Relaxed structures: I-42m Cu2CdSiTe4(001) on I4/mmm Bi2O2Se(101)

2 cells of Cu2CdSiTe4(001) on 3 of Bi2O2Se(101), with [110] along [1-3-1]; the film is strained by +4.8% and −4.8% in the plane and +0.2% along its normal. The learned potential PET-MAD placed the film on the substrate, for up to three pairs of terminations. DFT then relaxed up to 6 Å on each side of the interface, with the rest of the substrate held and the rest of the film rigid, and the same atoms of each slab alone.

The interface (36 Bi, 8 Cd, 16 Cu, 36 O, 18 Se, 8 Si and 32 Te atoms), relaxed in r2SCAN+rVV10:
154
Lattice="-5.8267 -6.4131 0 5.8267 -6.4131 0 0 0 57.6" pbc="T T F"
Bi -0.015 -11.469 6.592
Bi -1.958 -5.056 6.592
Bi 1.927 -5.055 6.592
O -1.944 -10.233 6.768
O 1.941 -10.233 6.768
O -0.001 -3.82 6.768
Se -3.879 -6.99 7.692
Se 0.006 -6.99 7.692
Se 3.89 -6.99 7.692
O -0.001 -10.595 8.571
O -1.943 -4.182 8.571
O 1.942 -4.182 8.571
Bi -1.945 -9.4 8.78
Bi 1.94 -9.4 8.78
Bi -0.003 -2.987 8.78
Bi -0.001 -12.366 10.166
Bi -1.943 -5.953 10.166
Bi 1.941 -5.953 10.166
O -3.884 -4.659 10.451
O 0 -4.659 10.451
O 3.885 -4.659 10.451
Se -3.884 -8.121 11.372
Se 0 -8.121 11.372
Se 3.885 -8.121 11.372
O 0 -11.621 12.297
O -1.942 -5.208 12.297
O 1.942 -5.208 12.297
Bi -1.942 -10.419 12.679
Bi 1.942 -10.419 12.679
Bi 0 -4.006 12.679
Bi -1.942 -6.998 13.767
Bi 1.942 -6.998 13.767
Bi 0 -0.585 13.767
O -3.884 -5.796 14.149
O 0 -5.796 14.149
O 3.885 -5.796 14.149
Se 0 -9.297 15.074
Se -1.942 -2.884 15.074
Se 1.942 -2.884 15.074
O 0 -12.798 15.999
O -1.942 -6.384 15.999
O 1.942 -6.384 15.999
Bi -3.884 -5.182 16.382
Bi 0 -5.182 16.382
Bi 3.885 -5.182 16.382
Bi -1.942 -8.175 17.469
Bi 1.942 -8.175 17.469
Bi 0 -1.762 17.469
O -3.885 -6.973 17.851
O 0 -6.973 17.851
O 3.885 -6.973 17.851
Se 0 -10.473 18.776
Se -1.942 -4.06 18.776
Se 1.942 -4.06 18.776
O -1.942 -7.561 19.702
O 1.942 -7.561 19.702
O 0 -1.148 19.702
Bi -3.884 -6.359 20.084
Bi 0 -6.359 20.084
Bi 3.885 -6.359 20.084
Bi -1.942 -9.351 21.171
Bi 1.942 -9.351 21.171
Bi 0 -2.938 21.171
O -3.884 -8.149 21.553
O 0 -8.149 21.553
O 3.885 -8.149 21.553
Se 1.933 -5.277 22.424
Se 0.011 -11.658 22.468
Se -1.953 -5.235 22.472
O -1.973 -8.724 23.418
O 1.921 -8.682 23.373
O 0.046 -2.297 23.411
Bi -3.884 -7.465 23.701
Bi 0.033 -7.413 23.691
Bi 3.873 -7.414 23.692
Bi 1.921 -10.363 24.972
Bi -1.952 -10.375 25.067
Bi -0.021 -3.954 25.057
O -1.975 -2.787 25.193
O 0.014 -9.189 25.271
O 1.961 -2.793 25.364
Se 1.912 -6.37 26.002
Se -5.758 -6.386 26.244
Se -1.93 -6.436 26.364
O 2.045 -9.765 27.138
O -0.104 -3.158 27.085
O -1.802 -9.761 27.171
Bi 3.827 -8.287 27.279
Bi -4.098 -8.312 27.4
Bi -0.011 -8.325 27.356
Cu -3.077 -5.038 27.91
Cu 3.392 -4.348 28.677
Te 1.992 -5.976 29.916
Te -4.002 -5.877 30.076
Te -1.323 -8.817 30.244
Te -1.117 -2.445 30.233
Si 3.421 -7.247 31.648
Cd 0.504 -10.416 31.73
Si -2.537 -7.165 31.698
Cd 0.625 -4.177 31.673
Te 1.998 -8.617 33.283
Te -1.144 -5.727 33.28
Te 4.682 -5.73 33.276
Te 1.958 -2.247 33.288
Cu -2.51 -3.994 34.595
Cu 3.316 -3.994 34.595
Cu 0.401 -7.199 34.689
Cu 0.401 -0.786 34.689
Te -0.941 -8.953 35.999
Te -4.072 -5.457 36.002
Te 1.755 -5.456 36.002
Te -0.941 -2.54 35.999
Si 0.403 -10.414 37.595
Cd -2.508 -7.207 37.599
Cd 3.318 -7.207 37.599
Si 0.403 -4.001 37.595
Te 1.749 -8.954 39.188
Te -0.952 -5.451 39.192
Te 4.875 -5.451 39.192
Te 1.749 -2.541 39.188
Cu 0.403 -7.201 40.504
Cu 0.403 -0.788 40.504
Cu -2.513 -3.993 40.598
Cu 3.314 -3.992 40.598
Te -1.158 -8.663 41.91
Te -3.854 -5.747 41.908
Te 1.973 -5.747 41.908
Te -1.158 -2.25 41.91
Cd 0.405 -10.413 43.508
Si -2.51 -7.208 43.504
Si 3.316 -7.208 43.504
Cd 0.405 -4 43.508
Te 1.961 -8.658 45.101
Te -1.164 -5.747 45.097
Te 4.662 -5.747 45.097
Te 1.961 -2.244 45.101
Cu -2.51 -3.994 46.413
Cu 3.316 -3.994 46.413
Cu 0.401 -7.199 46.507
Cu 0.401 -0.786 46.507
Te -0.948 -8.932 47.811
Te -4.071 -5.471 47.813
Te 1.755 -5.471 47.813
Te -0.948 -2.519 47.811
Si 0.4 -10.411 49.386
Si 0.4 -3.997 49.386
Cd -2.514 -7.207 49.487
Cd 3.313 -7.207 49.487
Cu 0.377 -7.21 50.859
Cu 0.377 -0.797 50.859
Te 1.846 -9.135 51.029
Te -1.06 -5.262 51.027
Te 4.767 -5.262 51.027
Te 1.846 -2.722 51.029

The strained slab of I-42m Cu2CdSiTe4(001) alone (8 Cd, 16 Cu, 8 Si and 32 Te atoms), relaxed in r2SCAN+rVV10:
64
Lattice="-5.8267 -6.4131 0 5.8267 -6.4131 0 0 0 34.56" pbc="T T F"
Te -1.054 -8.486 6.779
Te -3.963 -5.919 6.779
Te 1.864 -5.919 6.78
Te -1.054 -2.073 6.777
Cu -2.511 -3.994 6.91
Cu 3.316 -3.994 6.912
Cd 0.403 -10.41 8.346
Cd 0.402 -3.997 8.346
Si -2.51 -7.204 8.437
Si 3.318 -7.205 8.437
Te 1.962 -8.683 10.018
Te -1.156 -5.725 10.017
Te 4.671 -5.725 10.017
Te 1.962 -2.27 10.018
Cu -2.509 -3.998 11.326
Cu 3.318 -3.998 11.326
Cu 0.402 -7.202 11.42
Cu 0.402 -0.789 11.42
Te -0.939 -8.957 12.731
Te -4.07 -5.46 12.733
Te 1.757 -5.46 12.733
Te -0.939 -2.544 12.731
Si 0.404 -10.418 14.326
Cd -2.507 -7.21 14.33
Cd 3.32 -7.21 14.33
Si 0.404 -4.005 14.326
Te 1.75 -8.957 15.919
Te -0.951 -5.455 15.923
Te 4.876 -5.455 15.923
Te 1.75 -2.544 15.919
Cu 0.405 -7.205 17.235
Cu 0.405 -0.791 17.235
Cu -2.511 -3.996 17.329
Cu 3.315 -3.996 17.329
Te -1.157 -8.667 18.642
Te -3.853 -5.75 18.64
Te 1.974 -5.75 18.64
Te -1.157 -2.253 18.642
Cd 0.406 -10.417 20.239
Si -2.509 -7.211 20.235
Si 3.318 -7.211 20.235
Cd 0.406 -4.004 20.239
Te 1.963 -8.661 21.832
Te -1.163 -5.751 21.828
Te 4.664 -5.751 21.828
Te 1.963 -2.248 21.832
Cu -2.509 -3.998 23.144
Cu 3.318 -3.998 23.144
Cu 0.402 -7.202 23.238
Cu 0.402 -0.789 23.238
Te -0.946 -8.936 24.542
Te -4.07 -5.475 24.544
Te 1.757 -5.475 24.544
Te -0.946 -2.523 24.542
Si 0.402 -10.414 26.117
Si 0.402 -4.001 26.117
Cd -2.513 -7.21 26.219
Cd 3.314 -7.21 26.219
Cu 0.378 -7.214 27.59
Cu 0.378 -0.8 27.59
Te 1.848 -9.139 27.76
Te -1.058 -5.266 27.758
Te 4.768 -5.265 27.758
Te 1.848 -2.726 27.76
